Relaxed point defects in Zr6C3O2 (C2/m)

Each is one defect in a periodic cell, named by the atoms that it adds and removes. Nearby atoms may have rearranged, and its site needn't be the most stable one. Unless it was free, the lattice is the bulk crystal's, which may come from another functional.

One interstitial He atom (C15HeO10Zr30), relaxed in r2SCAN with the lattice free:
56
Lattice="7.6173 0 -5.3871 0.9457 4.953 -10.7766 1.8915 19.8119 -21.5531" pbc="T T T"
O 9.476 23.128 -35.041
Zr 7.593 23.074 -33.636
C 8.524 21.469 -32.378
C 5.669 23.108 -32.345
Zr 9.531 19.807 -31.227
Zr 6.591 21.502 -31.066
Zr 3.754 23.067 -31.046
O 4.734 21.449 -29.649
He 8.927 19.807 -29.333
Zr 2.847 21.516 -28.269
Zr 8.537 18.047 -28.191
Zr 5.647 19.807 -28.214
C 3.775 19.807 -26.991
C 9.476 19.807 -26.953
C 9.484 16.497 -26.942
C 6.621 18.147 -26.937
Zr 4.7 18.107 -25.675
Zr 7.629 19.807 -25.7
Zr 7.55 16.536 -25.65
O 5.662 16.506 -24.266
O 2.811 18.177 -24.26
Zr 3.799 16.546 -22.858
Zr 6.567 14.854 -22.846
C 7.578 13.193 -21.601
C 4.722 14.854 -21.576
Zr 8.513 11.604 -20.283
Zr 5.646 13.16 -20.29
Zr 2.871 14.854 -20.313
O 6.635 11.528 -18.873
O 3.788 13.213 -18.873
Zr 4.75 11.591 -17.463
Zr 1.902 13.145 -17.493
Zr 7.533 9.901 -17.418
C 8.538 8.258 -16.166
C 5.673 9.901 -16.169
C 2.819 11.553 -16.184
Zr 6.604 8.22 -14.873
Zr 3.81 9.901 -14.926
O 7.584 6.581 -13.487
O 4.716 8.25 -13.489
Zr 5.702 6.635 -12.083
Zr 2.853 8.21 -12.082
Zr 2.803 4.948 -12.027
C 6.638 4.948 -10.787
C 3.778 6.6 -10.792
Zr 7.567 3.246 -9.506
Zr 4.782 4.948 -9.533
Zr 1.862 6.642 -9.493
O 5.69 3.322 -8.097
Zr 3.804 3.259 -6.687
Zr 0.876 4.948 -6.656
Zr 6.645 1.756 -6.638
C 4.729 1.655 -5.384
C 1.873 3.296 -5.408
Zr 2.808 1.696 -4.122
O 0.919 1.626 -2.707

One interstitial Ni atom (C18NiO12Zr36), relaxed in r2SCAN with the lattice free:
67
Lattice="0 9.9252 0 6.6824 -4.9626 5.3926 3.8118 0 -10.7849" pbc="T T T"
C 3.821 -0.008 -10.722
C 3.822 3.314 -10.728
C 3.822 6.594 -10.728
Zr 4.743 1.694 -9.464
Zr 4.846 4.954 -9.488
Zr 4.743 8.214 -9.464
O 2.866 1.638 -8.058
O 5.7 3.288 -8.055
O 5.7 6.62 -8.055
O 2.866 8.27 -8.058
Zr 6.702 -1.71 -6.644
Zr 3.788 -0.008 -6.619
Zr 6.702 1.693 -6.644
Zr 3.835 3.252 -6.648
Zr 6.618 4.954 -6.585
Zr 3.835 6.656 -6.648
C 1.924 -0.008 -5.388
C 7.633 -0.008 -5.361
C 4.77 1.649 -5.366
C 1.901 3.297 -5.366
C 1.901 6.611 -5.366
C 4.77 8.26 -5.366
C 7.622 -3.302 -5.322
C 7.622 3.285 -5.322
C 4.747 4.954 -5.344
Zr 8.564 -1.691 -4.059
Zr 5.766 -0.008 -4.111
Zr 2.836 1.693 -4.084
Zr 8.564 1.674 -4.059
Zr 5.683 3.247 -4.065
Zr 2.882 4.954 -4.112
Zr 8.631 4.954 -4.09
Zr 5.683 6.662 -4.065
Zr 2.836 8.215 -4.084
O 6.676 -1.66 -2.67
O 6.676 1.643 -2.67
O 0.971 1.657 -2.677
O 3.804 3.308 -2.674
O 3.804 6.601 -2.674
O 0.971 8.251 -2.677
Zr 7.67 -3.264 -1.274
Zr 4.788 -1.691 -1.28
Zr 4.788 1.674 -1.28
Zr 7.67 3.247 -1.274
Zr 1.928 3.251 -1.268
Zr 1.928 6.657 -1.268
Zr 1.825 -0.009 -1.243
Zr 7.586 -0.009 -1.228
Zr 4.722 4.954 -1.249
C 5.731 -3.302 -0.017
C 5.72 -0.009 0.022
C 2.849 1.631 -0.004
C 5.731 3.285 -0.017
C 2.849 4.954 -0.009
C 2.849 8.277 -0.004
Zr 6.735 4.954 1.246
Zr 6.651 -1.71 1.305
Zr 3.862 -0.009 1.26
Zr 6.651 1.693 1.305
Zr 3.787 3.232 1.289
Zr 3.787 6.676 1.289
O 4.771 -1.602 2.723
O 4.771 1.585 2.723
Ni 4.771 4.954 2.723
Zr 5.754 -3.249 4.157
Zr 5.679 -0.009 4.186
Zr 5.754 3.232 4.157

One interstitial H atom (C18HO12Zr36), relaxed in r2SCAN with the lattice free:
67
Lattice="6.6696 4.9464 5.3538 6.6696 -4.9464 5.3538 3.8086 0 -10.7125" pbc="T T T"
Zr 6.685 -1.689 -6.664
Zr 6.685 1.687 -6.664
Zr 3.767 -0.001 -6.623
C 7.621 -0.001 -5.381
Zr 11.41 -3.258 -4.1
Zr 8.553 -1.695 -4.101
Zr 5.757 -0.001 -4.131
Zr 11.474 -0.001 -4.133
Zr 8.553 1.693 -4.101
Zr 11.41 3.256 -4.1
O 9.523 -3.313 -2.704
O 6.67 -1.639 -2.701
O 12.382 -1.641 -2.705
O 6.67 1.637 -2.701
O 12.382 1.639 -2.705
O 9.523 3.311 -2.704
Zr 7.642 -3.259 -1.302
Zr 4.788 -1.695 -1.301
Zr 10.502 -1.694 -1.309
Zr 1.867 -0.001 -1.269
Zr 7.583 -0.001 -1.272
Zr 13.301 -0.001 -1.281
Zr 4.788 1.693 -1.301
Zr 10.502 1.692 -1.309
Zr 7.642 3.257 -1.302
C 5.721 -3.297 -0.022
C 11.432 -3.298 -0.024
C 8.579 -1.651 -0.024
C 14.29 -1.652 -0.026
C 5.72 -0.001 -0.021
C 11.432 -0.001 -0.028
C 2.859 1.645 -0.024
C 8.579 1.649 -0.024
C 14.29 1.65 -0.026
C 5.721 3.295 -0.022
C 11.432 3.295 -0.024
C 8.579 4.945 -0.021
Zr 3.858 -0.001 1.224
Zr 9.573 -0.001 1.221
Zr 15.283 -0.001 1.221
Zr 9.508 -3.255 1.26
Zr 6.655 -1.689 1.261
Zr 12.368 -1.69 1.253
Zr 6.655 1.687 1.261
Zr 12.368 1.688 1.253
Zr 9.508 3.253 1.26
O 7.628 -3.308 2.657
O 4.766 -1.626 2.655
O 10.488 -1.635 2.655
O 4.766 1.624 2.655
O 10.488 1.633 2.655
O 7.628 3.306 2.657
Zr 5.737 -3.26 4.045
Zr 5.737 3.258 4.045
Zr 8.6 -1.691 4.052
Zr 5.674 -0.001 4.086
Zr 11.397 -0.001 4.084
Zr 8.6 1.689 4.052
C 6.673 -1.647 5.334
C 9.527 -0.001 5.329
C 6.673 1.645 5.334
C 9.529 3.3 5.33
C 6.675 4.945 5.335
Zr 10.465 -1.688 6.619
Zr 13.379 -0.001 6.586
Zr 10.465 1.686 6.619
H 11.436 -0.001 8.009

One interstitial F atom (C18FO12Zr36), relaxed in r2SCAN with the lattice free:
67
Lattice="0 9.9022 0 6.6745 -4.9511 5.3813 3.8018 0 -10.7556" pbc="T T T"
Zr 4.737 1.686 -9.48
Zr 4.79 4.95 -9.536
Zr 4.737 8.214 -9.48
O 2.861 1.643 -8.082
O 5.784 3.353 -8.075
O 5.784 6.547 -8.075
O 2.861 8.257 -8.082
Zr 6.69 -1.682 -6.674
Zr 3.774 -0.001 -6.654
Zr 6.69 1.68 -6.674
Zr 3.826 3.258 -6.681
Zr 3.826 6.642 -6.681
Zr 6.574 4.95 -6.56
C 4.763 -1.649 -5.395
C 1.916 -0.001 -5.416
C 7.617 -0.001 -5.387
C 4.763 1.647 -5.395
C 7.622 3.305 -5.389
C 4.749 4.95 -5.381
C 7.622 6.595 -5.389
Zr 8.55 -1.679 -4.095
Zr 5.756 -0.001 -4.149
Zr 2.839 1.691 -4.116
Zr 8.55 1.677 -4.095
Zr 5.682 3.247 -4.096
Zr 2.891 4.95 -4.143
Zr 8.618 4.95 -4.119
Zr 5.682 6.653 -4.096
Zr 2.839 8.209 -4.116
O 6.67 -1.628 -2.708
O 6.67 1.626 -2.708
O 3.804 3.306 -2.716
O 3.804 6.594 -2.716
Zr 7.657 -3.249 -1.32
Zr 4.79 -1.679 -1.321
Zr 1.875 -0.001 -1.261
Zr 7.584 -0.001 -1.268
Zr 4.79 1.676 -1.321
Zr 7.657 3.247 -1.32
Zr 1.928 3.263 -1.318
Zr 4.721 4.95 -1.297
Zr 1.928 6.637 -1.318
C 2.852 -1.636 -0.027
C 8.576 -1.649 -0.022
C 5.722 -0.001 -0.03
C 2.852 1.633 -0.027
C 8.576 1.647 -0.022
C 0.011 3.316 -0.015
C 5.718 3.305 -0.027
C 2.871 4.95 -0.027
C 0.011 6.584 -0.015
C 5.718 6.595 -0.027
Zr 6.765 4.95 1.144
Zr 3.86 -0.001 1.226
Zr 3.763 3.219 1.184
Zr 3.763 6.681 1.184
Zr 6.649 -1.682 1.258
Zr 6.649 1.68 1.258
O 7.556 -3.355 2.658
O 4.769 -1.727 2.67
O 4.769 1.725 2.67
O 7.556 3.353 2.658
F 4.769 4.95 2.67
Zr 5.678 -0.001 4.113
Zr 5.774 -3.221 4.155
Zr 5.774 3.219 4.155
C 6.667 4.95 5.367

One interstitial Cl atom (C18ClO12Zr36), relaxed in r2SCAN with the lattice free:
67
Lattice="0 9.933 0 6.6926 -4.9665 5.4063 3.8103 0 -10.8032" pbc="T T T"
C 3.843 3.345 -10.768
C 3.843 6.571 -10.768
C 3.807 9.925 -10.787
Zr 4.758 1.683 -9.514
Zr 4.827 4.958 -9.548
Zr 4.758 8.233 -9.514
O 2.892 1.646 -8.103
O 5.793 3.341 -8.085
O 5.793 6.575 -8.085
O 2.892 8.27 -8.103
Zr 6.717 -1.697 -6.679
Zr 3.809 -0.008 -6.676
Zr 6.717 1.68 -6.679
Zr 3.836 3.262 -6.684
Zr 3.836 6.654 -6.684
Zr 6.561 4.958 -6.518
C 1.957 -0.009 -5.461
C 7.642 -3.317 -5.37
C 4.785 -1.661 -5.408
C 7.645 -0.009 -5.391
C 4.785 1.644 -5.408
C 7.642 3.3 -5.37
C 4.732 4.958 -5.36
Zr 5.772 -0.009 -4.155
Zr 8.578 -1.686 -4.088
Zr 2.853 1.687 -4.137
Zr 8.578 1.669 -4.088
Zr 5.691 3.245 -4.094
Zr 2.88 4.958 -4.145
Zr 8.645 4.958 -4.113
Zr 5.691 6.671 -4.094
Zr 2.853 8.229 -4.137
O 6.691 -1.634 -2.707
O 6.691 1.617 -2.707
O 3.798 3.304 -2.718
O 3.798 6.612 -2.718
Zr 7.691 -3.262 -1.321
Zr 4.803 -1.686 -1.327
Zr 1.863 -0.009 -1.273
Zr 7.61 -0.009 -1.26
Zr 4.803 1.669 -1.327
Zr 7.691 3.245 -1.321
Zr 1.931 3.267 -1.307
Zr 4.736 4.958 -1.302
Zr 1.931 6.649 -1.307
C 2.846 -1.622 -0.053
C 2.846 1.605 -0.053
C 8.597 -1.661 -0.007
C 5.737 -0.009 -0.024
C 8.597 1.644 -0.007
C 5.74 3.3 -0.045
C 2.882 4.958 -0.034
C 5.74 6.616 -0.045
Zr 6.821 4.958 1.103
Zr 3.865 -0.009 1.22
Zr 3.761 3.184 1.155
Zr 3.761 6.732 1.155
Zr 6.665 -1.697 1.265
Zr 6.665 1.68 1.265
O 7.589 -3.358 2.671
O 4.786 -1.69 2.694
O 4.786 1.673 2.694
O 7.589 3.341 2.671
Cl 4.786 4.958 2.694
Zr 5.81 -3.201 4.234
Zr 5.707 -0.009 4.168
Zr 5.81 3.184 4.234

One interstitial Co atom (C18CoO12Zr36), relaxed in r2SCAN with the lattice free:
67
Lattice="0 9.9208 0 6.6829 -4.9604 5.3937 3.8121 0 -10.787" pbc="T T T"
C 3.828 -0.001 -10.751
C 3.823 3.317 -10.767
C 3.823 6.602 -10.767
Zr 4.744 1.701 -9.502
Zr 4.849 4.959 -9.523
Zr 4.744 8.218 -9.502
O 2.873 1.644 -8.09
O 5.693 3.285 -8.09
O 5.693 6.633 -8.09
O 2.873 8.274 -8.09
Zr 6.706 -1.7 -6.678
Zr 6.706 1.698 -6.678
Zr 3.838 3.259 -6.682
Zr 3.838 6.66 -6.682
Zr 3.789 -0.001 -6.649
Zr 6.646 4.959 -6.628
C 1.922 -0.001 -5.414
C 7.639 -0.001 -5.394
C 4.774 1.656 -5.401
C 4.755 4.959 -5.384
C 4.774 8.263 -5.401
C 7.623 -3.292 -5.347
C 7.623 3.289 -5.347
Zr 8.568 -1.685 -4.095
Zr 5.77 -0.001 -4.143
Zr 2.838 1.699 -4.117
Zr 8.568 1.683 -4.095
Zr 5.685 3.255 -4.1
Zr 2.888 4.959 -4.149
Zr 8.639 4.959 -4.117
Zr 5.685 6.664 -4.1
Zr 2.838 8.219 -4.117
O 6.68 -1.653 -2.702
O 0.983 1.673 -2.708
O 6.68 1.65 -2.702
O 3.804 3.314 -2.708
O 3.804 6.605 -2.708
O 0.983 8.246 -2.708
Zr 7.674 -3.257 -1.304
Zr 4.791 -1.685 -1.309
Zr 1.828 -0.001 -1.275
Zr 7.589 -0.001 -1.262
Zr 4.791 1.683 -1.309
Zr 1.933 3.257 -1.296
Zr 7.674 3.255 -1.304
Zr 4.721 4.959 -1.287
Zr 1.933 6.661 -1.296
C 5.736 -3.292 -0.058
C 5.736 3.289 -0.058
C 8.586 -1.658 -0.004
C 5.721 -0.001 -0.011
C 2.854 1.641 -0.032
C 8.586 1.656 -0.004
C 2.849 4.959 -0.048
C 2.854 8.277 -0.032
Zr 3.867 -0.001 1.227
Zr 6.713 4.959 1.223
Zr 6.653 -1.7 1.273
Zr 6.653 1.698 1.273
Zr 3.8 3.261 1.27
Zr 3.8 6.657 1.27
O 4.774 -1.588 2.691
O 4.774 1.586 2.691
Co 4.774 4.959 2.691
Zr 5.747 -3.263 4.112
Zr 5.747 3.261 4.112
Zr 5.68 -0.001 4.155

One interstitial Al atom (AlC18O12Zr36), relaxed in r2SCAN with the lattice free:
67
Lattice="0 9.9529 0 6.702 -4.9765 5.3925 3.8353 0 -10.8002" pbc="T T T"
C 3.857 -0.009 -10.768
C 3.865 3.345 -10.752
C 3.865 6.591 -10.752
Zr 4.777 1.693 -9.52
Zr 4.894 4.968 -9.523
Zr 4.777 8.243 -9.52
O 2.898 1.635 -8.112
O 5.708 3.275 -8.095
O 5.708 6.661 -8.095
O 2.898 8.301 -8.112
Zr 6.736 -1.712 -6.685
Zr 3.83 -0.009 -6.669
Zr 6.736 1.695 -6.685
Zr 3.851 3.263 -6.684
Zr 3.851 6.673 -6.684
Zr 6.595 4.968 -6.59
C 1.969 -0.009 -5.455
C 7.657 -3.307 -5.363
C 7.671 -0.009 -5.406
C 4.804 1.649 -5.416
C 7.657 3.29 -5.363
C 4.753 4.968 -5.367
C 4.804 8.287 -5.416
Zr 5.791 -0.009 -4.155
Zr 2.892 4.968 -4.153
Zr 8.665 4.968 -4.159
Zr 8.606 -1.695 -4.1
Zr 2.87 1.697 -4.138
Zr 8.606 1.678 -4.1
Zr 5.71 3.257 -4.106
Zr 5.71 6.679 -4.106
Zr 2.87 8.239 -4.138
O 6.712 -1.66 -2.715
O 6.712 1.643 -2.715
O 1.013 1.684 -2.727
O 3.823 3.325 -2.71
O 3.823 6.611 -2.71
O 1.013 8.251 -2.727
Zr 7.714 -3.274 -1.323
Zr 4.818 -1.695 -1.329
Zr 1.827 -0.009 -1.299
Zr 7.633 -0.009 -1.274
Zr 4.818 1.678 -1.329
Zr 1.945 3.267 -1.302
Zr 7.714 3.257 -1.323
Zr 4.758 4.968 -1.271
Zr 1.945 6.669 -1.302
C 5.767 -3.307 -0.066
C 2.857 -1.631 -0.07
C 2.857 1.614 -0.07
C 5.767 3.29 -0.066
C 2.864 4.968 -0.054
C 8.62 -1.666 -0.013
C 5.753 -0.009 -0.023
C 8.62 1.649 -0.013
Zr 3.884 -0.009 1.204
Zr 3.784 3.186 1.219
Zr 6.829 4.968 1.161
Zr 3.784 6.75 1.219
Zr 6.688 -1.712 1.256
Zr 6.688 1.695 1.256
O 4.794 -1.561 2.685
O 4.794 1.544 2.685
Al 4.794 4.968 2.685
Zr 5.804 -3.203 4.152
Zr 5.704 -0.009 4.167
Zr 5.804 3.186 4.152

One interstitial B atom (BC18O12Zr36), relaxed in r2SCAN with the lattice free:
67
Lattice="0 9.9004 0 6.6788 -4.9502 5.3785 3.8095 0 -10.7564" pbc="T T T"
Zr 4.744 1.699 -9.496
Zr 4.837 4.949 -9.514
Zr 4.744 8.199 -9.496
O 2.866 1.634 -8.087
O 5.711 3.3 -8.084
O 5.711 6.598 -8.084
O 2.866 8.264 -8.087
Zr 6.695 -1.689 -6.676
Zr 6.695 1.687 -6.676
Zr 3.833 3.257 -6.677
Zr 6.682 4.949 -6.669
Zr 3.833 6.642 -6.677
Zr 3.79 -0.001 -6.649
C 7.625 -3.29 -5.373
C 1.919 -0.001 -5.408
C 7.634 -0.001 -5.399
C 4.771 1.649 -5.401
C 7.625 3.288 -5.373
C 4.756 4.949 -5.392
C 4.771 8.25 -5.401
Zr 2.885 4.949 -4.151
Zr 8.573 -1.685 -4.105
Zr 5.766 -0.001 -4.143
Zr 2.842 1.691 -4.123
Zr 8.573 1.683 -4.105
Zr 5.685 3.259 -4.112
Zr 8.622 4.949 -4.125
Zr 5.685 6.639 -4.112
Zr 2.842 8.207 -4.123
O 6.677 -1.654 -2.711
O 0.964 1.648 -2.715
O 6.677 1.652 -2.711
O 3.809 3.314 -2.713
O 3.809 6.584 -2.713
O 0.964 8.25 -2.715
Zr 7.669 -3.261 -1.309
Zr 4.781 -1.685 -1.316
Zr 1.838 -0.001 -1.285
Zr 7.587 -0.001 -1.278
Zr 4.781 1.683 -1.316
Zr 1.931 3.249 -1.303
Zr 7.669 3.259 -1.309
Zr 4.732 4.949 -1.296
Zr 1.931 6.649 -1.303
C 5.729 -3.29 -0.048
C 8.583 -1.651 -0.02
C 0.009 -0.001 0.005
C 5.72 -0.001 -0.023
C 2.857 1.643 -0.035
C 8.583 1.649 -0.02
C 0.009 3.305 -0.008
C 5.729 3.288 -0.048
C 2.857 4.949 -0.048
C 0.009 6.593 -0.008
C 2.857 8.255 -0.035
Zr 3.855 -0.001 1.206
Zr 6.672 4.949 1.248
Zr 6.659 -1.689 1.254
Zr 6.659 1.687 1.254
Zr 3.821 3.298 1.276
Zr 3.821 6.601 1.276
O 4.772 -1.607 2.668
O 4.772 1.605 2.668
B 4.772 4.949 2.668
Zr 5.724 -3.3 4.06
Zr 5.689 -0.001 4.129
Zr 5.724 3.298 4.06

One interstitial S atom (C18O12SZr36), relaxed in r2SCAN with the lattice free:
67
Lattice="0.0032 9.9219 0.0013 6.6866 -4.9581 5.4142 3.8103 -0.0002 -10.8236" pbc="T T T"
C 3.789 9.873 -10.75
C 3.79 6.615 -10.748
Zr 4.721 1.665 -9.494
Zr 4.783 4.932 -9.497
Zr 4.719 8.21 -9.49
O 5.71 3.287 -8.086
O 5.68 6.566 -8.073
Zr 6.669 1.666 -6.658
Zr 3.825 3.23 -6.686
Zr 3.803 6.63 -6.668
Zr 6.582 -1.732 -6.585
Zr 3.729 -0.032 -6.629
Zr 6.601 4.933 -6.619
C 4.737 1.624 -5.389
C 7.593 3.284 -5.373
C 4.734 4.931 -5.381
C 10.462 -1.673 -5.343
C 7.585 -0.018 -5.344
C 7.587 6.574 -5.335
C 4.693 8.242 -5.342
Zr 2.839 4.931 -4.183
Zr 8.52 -1.721 -4.068
Zr 5.71 -0.017 -4.113
Zr 2.804 1.652 -4.116
Zr 8.518 1.692 -4.067
Zr 5.657 3.241 -4.093
Zr 8.596 4.923 -4.105
Zr 5.648 6.615 -4.072
Zr 2.782 8.208 -4.098
O 9.525 -3.357 -2.674
O 6.635 -1.673 -2.687
O 6.637 1.625 -2.687
O 3.71 3.317 -2.705
O 9.515 3.298 -2.663
O 3.708 6.543 -2.694
Zr 7.63 -3.306 -1.288
Zr 4.757 -1.724 -1.29
Zr 7.568 -0.016 -1.285
Zr 4.764 1.692 -1.294
Zr 7.62 3.249 -1.272
Zr 1.808 -0.027 -1.24
Zr 1.86 3.275 -1.248
Zr 4.702 4.923 -1.242
Zr 1.867 6.601 -1.241
C 8.587 -1.676 -0.023
C 5.703 -0.017 -0.038
C 8.547 1.626 0.017
C 2.808 1.655 -0.038
C 5.687 3.287 0.025
C 2.801 4.909 -0.005
C 8.551 4.934 0.021
C 5.694 6.577 -0.01
C 2.822 8.246 -0.021
Zr 6.697 -1.692 1.197
Zr 3.788 0.033 1.172
Zr 3.721 6.569 1.238
Zr 6.624 1.639 1.263
Zr 3.756 3.236 1.293
Zr 6.682 4.94 1.256
O 7.627 -3.313 2.715
S 4.743 -1.649 2.734
O 7.635 0.005 2.713
O 4.784 1.654 2.742
O 7.583 3.233 2.732
Zr 5.745 -3.358 4.229
Zr 5.716 3.258 4.169
Zr 5.699 0.036 4.302

One interstitial N atom (C18NO12Zr36), relaxed in r2SCAN with the lattice free:
67
Lattice="0 9.8853 0 6.6645 -4.9426 5.3781 3.7935 0 -10.746" pbc="T T T"
C 3.791 9.813 -10.742
Zr 4.73 1.623 -9.46
Zr 4.788 4.871 -9.517
Zr 4.731 8.126 -9.469
O 2.857 1.577 -8.06
O 5.736 3.267 -8.058
O 5.749 6.482 -8.058
O 2.853 8.162 -8.061
Zr 6.678 -1.752 -6.654
Zr 6.707 1.612 -6.679
Zr 3.825 3.182 -6.658
Zr 3.833 6.562 -6.662
Zr 3.761 -0.069 -6.628
Zr 6.64 4.872 -6.587
C 7.607 -0.074 -5.366
C 4.751 1.577 -5.372
C 7.609 3.224 -5.365
C 4.755 4.871 -5.382
C 1.903 6.519 -5.383
C 7.612 6.519 -5.367
C 4.754 8.167 -5.373
C 1.898 9.814 -5.373
Zr 8.545 -1.755 -4.084
Zr 5.747 -0.068 -4.127
Zr 2.82 1.62 -4.093
Zr 8.541 1.611 -4.085
Zr 5.673 3.177 -4.09
Zr 2.892 4.874 -4.127
Zr 8.61 4.87 -4.092
Zr 5.676 6.562 -4.085
Zr 2.828 8.124 -4.097
O 6.659 -1.702 -2.689
O 6.659 1.564 -2.689
O 3.8 3.219 -2.694
O 3.796 6.52 -2.695
Zr 7.642 -3.323 -1.292
Zr 4.773 -1.755 -1.293
Zr 7.571 -0.068 -1.25
Zr 4.776 1.611 -1.292
Zr 1.922 3.183 -1.286
Zr 7.644 3.177 -1.287
Zr 4.708 4.87 -1.286
Zr 1.924 6.566 -1.296
Zr 1.865 -0.072 -1.238
C 8.563 -1.719 -0.005
C 5.711 -0.074 -0.012
C 2.851 1.577 0
C 0.008 3.223 -0.011
C 5.709 3.224 -0.013
C 2.862 4.87 -0.014
C 0.008 6.52 -0.009
C 5.706 6.519 -0.01
C 2.852 8.166 0.002
Zr 6.678 4.872 1.209
Zr 3.787 6.536 1.239
Zr 6.639 -1.752 1.276
Zr 3.871 -0.044 1.266
Zr 6.611 1.612 1.302
Zr 3.811 3.172 1.279
O 7.569 -3.404 2.681
O 4.762 -1.775 2.684
N 4.762 1.596 2.684
O 7.582 3.267 2.68
O 4.762 4.902 2.684
Zr 5.737 -3.349 4.13
Zr 5.653 -0.044 4.103
Zr 5.713 3.172 4.09
